Relaxed surfaces of USO6 (P-1)

Miller indices refer to the conventional cell with roughly a = 6.6 Å, b = 7.2 Å, c = 5.9 Å, alpha = 77.3°, beta = 103.7°, gamma = 90.0°. A slab's termination, or an adsorbate's site, needn't be the most stable one. Unless it was free, the lattice is the bulk crystal's, which may come from another functional.

A (001) slab (24 O, 4 S and 4 U atoms), relaxed in r2SCAN+rVV10:
32
Lattice="6.6036 0 0 0.0946 7.1758 0 0 0 24.5951" pbc="T T F"
O 6.348 3.091 7.688
O 1.395 6.617 7.697
O 4.397 6.716 8.058
S 1.053 6.65 9.07
O 2.289 3.114 9.225
U 6.556 3.078 9.421
O 0.078 0.655 9.451
O 0.145 5.504 9.495
O 4.314 1.946 9.828
O 4.348 4.269 9.754
U 4.539 6.694 9.797
O 2.21 6.657 10.004
S 3.43 3.132 10.178
O 0.153 3.059 11.152
O 3.06 3.187 11.544
O 4.704 6.67 11.533
O 0.202 0.721 13.051
O 5.256 4.413 13.063
O 3.109 0.849 13.443
S 6.435 0.775 14.417
O 1.147 4.426 14.591
O 5.551 1.961 14.767
U 5.421 4.389 14.798
O 5.612 6.814 14.841
O 3.184 3.253 15.145
O 3.212 5.579 15.1
U 3.309 0.829 15.174
O 0.973 0.793 15.37
S 2.303 4.434 15.525
O 5.563 4.367 16.537
O 3.517 0.816 16.907
O 1.961 4.466 16.898

A (001) slab (36 O, 6 S and 6 U atoms), relaxed in r2SCAN+rVV10 with the first 20 atoms held:
48
Lattice="6.6036 0 0 0.0946 7.1758 0 0 0 29.9305" pbc="T T F"
O 3.045 3.209 11.55
O 4.723 6.673 11.538
O 0.216 0.698 13.045
O 5.237 4.41 13.057
O 3.108 0.865 13.412
S 6.443 0.765 14.41
O 1.169 4.422 14.565
O 5.557 1.955 14.743
U 5.439 4.379 14.788
O 5.617 6.807 14.836
U 3.312 0.83 15.142
O 3.229 5.578 15.094
O 3.194 3.255 15.187
O 0.979 0.788 15.366
S 2.308 4.445 15.52
O 5.644 4.345 16.519
O 3.515 0.8 16.873
O 1.931 4.512 16.885
O 5.706 2.001 18.381
O 4.123 5.712 18.392
O 6.343 3.093 7.698
O 1.399 6.635 7.705
O 4.394 6.734 8.066
S 1.056 6.66 9.078
O 2.288 3.119 9.228
U 6.555 3.087 9.43
O 0.08 0.664 9.462
O 0.146 5.513 9.496
O 4.312 1.956 9.85
O 4.346 4.278 9.76
U 4.543 6.704 9.805
O 2.211 6.663 10.013
S 3.425 3.144 10.186
O 0.155 3.071 11.161
O 1.993 2.139 18.769
S 5.326 2.066 19.744
O 6.635 5.723 19.918
O 4.439 3.254 20.081
U 4.303 5.682 20.126
O 4.405 0.932 20.171
O 2.097 6.872 20.435
U 2.196 2.123 20.5
O 2.068 4.546 20.468
O 6.463 2.091 20.703
S 1.187 5.725 20.853
O 4.451 5.652 21.864
O 2.408 2.117 22.233
O 0.843 5.751 22.226
